Relaxed surfaces of IrGe (Pnma)

Miller indices refer to the conventional cell with roughly a = 5.6 Å, b = 3.5 Å, c = 6.3 Å. A slab's termination, or an adsorbate's site, needn't be the most stable one. Unless it was free, the lattice is the bulk crystal's, which may come from another functional.

A (011) slab (12 Ge and 12 Ir atoms), relaxed in RPBE:
24
Lattice="5.6311 0 0 0 7.3356 0 0 0 22.7018" pbc="T T F"
Ge 3.872 1.026 7.375
Ge 4.575 4.694 7.375
Ir 0.047 2.597 8.133
Ir 2.769 6.265 8.133
Ir 2.855 3.098 8.299
Ir 5.591 6.766 8.299
Ge 1.709 1.005 9.192
Ge 1.107 4.673 9.192
Ge 4.471 2.78 10.284
Ge 3.976 6.448 10.284
Ir 5.614 0.759 11.258
Ir 2.832 4.427 11.258
Ir 2.799 1.112 11.443
Ir 0.017 4.779 11.443
Ge 1.161 2.759 12.418
Ge 1.655 6.426 12.418
Ge 4.524 0.866 13.51
Ge 3.922 4.534 13.51
Ir 2.776 2.441 14.403
Ir 0.04 6.108 14.403
Ir 5.585 2.942 14.569
Ir 2.862 6.61 14.569
Ge 1.056 0.845 15.327
Ge 1.76 4.513 15.327

A (011) slab with H added as an adsorbate (12 Ge, 1 H and 12 Ir atoms), relaxed in RPBE with the first 14 atoms held:
25
Lattice="5.6311 0 0 0 7.3356 0 0 0 22.7018" pbc="T T F"
Ge 3.872 1.026 6.125
Ge 4.575 4.694 6.125
Ir 0.047 2.597 6.883
Ir 2.769 6.265 6.883
Ir 2.855 3.098 7.049
Ir 5.591 6.766 7.049
Ge 1.709 1.005 7.942
Ge 1.107 4.673 7.942
Ge 4.471 2.78 9.034
Ge 3.976 6.448 9.034
Ir 5.614 0.759 10.008
Ir 2.832 4.427 10.008
Ir 2.799 1.112 10.193
Ir 0.017 4.779 10.193
Ge 1.145 2.755 11.155
Ge 1.655 6.426 11.164
Ge 4.526 0.89 12.242
Ge 3.934 4.551 12.244
Ir 0.035 6.13 13.142
Ir 2.799 2.494 13.255
Ir 2.868 6.633 13.308
Ir 5.626 2.94 13.416
Ge 1.073 0.835 14.1
Ge 1.751 4.575 14.108
H 4.128 2.683 14.395

A (011) slab with H added as an adsorbate (12 Ge, 1 H and 12 Ir atoms), relaxed in RPBE with the first 14 atoms held:
25
Lattice="5.6311 0 0 0 7.3356 0 0 0 22.7018" pbc="T T F"
Ge 3.872 1.026 6.125
Ge 4.575 4.694 6.125
Ir 0.047 2.597 6.883
Ir 2.769 6.265 6.883
Ir 2.855 3.098 7.049
Ir 5.591 6.766 7.049
Ge 1.709 1.005 7.942
Ge 1.107 4.673 7.942
Ge 4.471 2.78 9.034
Ge 3.976 6.448 9.034
Ir 5.614 0.759 10.008
Ir 2.832 4.427 10.008
Ir 2.799 1.112 10.193
Ir 0.017 4.779 10.193
Ge 1.18 2.761 11.149
Ge 1.642 6.434 11.156
Ge 4.582 0.901 12.294
Ge 3.915 4.569 12.27
Ir 2.782 2.452 13.134
Ir 0.054 6.126 13.124
Ir 5.61 2.986 13.255
Ir 2.86 6.68 13.272
Ge 1.78 4.553 14.087
Ge 1.062 0.884 14.232
H 0.879 0.882 15.784

A (011) slab with OH added as an adsorbate (12 Ge, 1 H, 12 Ir and 1 O atoms), relaxed in RPBE with the first 14 atoms held:
26
Lattice="5.6311 0 0 0 7.3356 0 0 0 22.7018" pbc="T T F"
Ge 3.872 1.026 6.125
Ge 4.575 4.694 6.125
Ir 0.047 2.597 6.883
Ir 2.769 6.265 6.883
Ir 2.855 3.098 7.049
Ir 5.591 6.766 7.049
Ge 1.709 1.005 7.942
Ge 1.107 4.673 7.942
Ge 4.471 2.78 9.034
Ge 3.976 6.448 9.034
Ir 5.614 0.759 10.008
Ir 2.832 4.427 10.008
Ir 2.799 1.112 10.193
Ir 0.017 4.779 10.193
Ge 1.172 2.76 11.15
Ge 1.641 6.434 11.164
Ge 4.555 0.892 12.279
Ge 3.919 4.567 12.267
Ir 2.771 2.452 13.127
Ir 0.048 6.133 13.142
Ir 5.598 2.971 13.257
Ir 2.855 6.66 13.283
Ge 1.764 4.539 14.085
Ge 1.058 0.884 14.22
O 0.92 0.979 16.036
H 0.645 0.119 16.4
